Relaxed crystal structures

Hf5TaC4 (C2/m), relaxed in LDA:
{"group": "C2/m", "cell": {"a": 13.846, "b": 3.213, "c": 6.4, "beta": 103.94}, "sites": [["Hf", "2a", 0, 0, 0], ["Hf", "4i", 0.3349, 0, 0.654], ["Hf", "4i", 0.3356, 0, 0.176], ["Ta", "2c", 0, 0, 0.5], ["C", "4i", 0.1666, 0, 0.5876], ["C", "4i", 0.4983, 0, 0.2534]]}

Hf2B (R-3m), relaxed in r2SCAN:
{"group": "R-3m", "cell": {"a": 3.411, "c": 15.836}, "sites": [["B", "3a", 0, 0, 0], ["Hf", "6c", 0, 0, 0.2521]]}
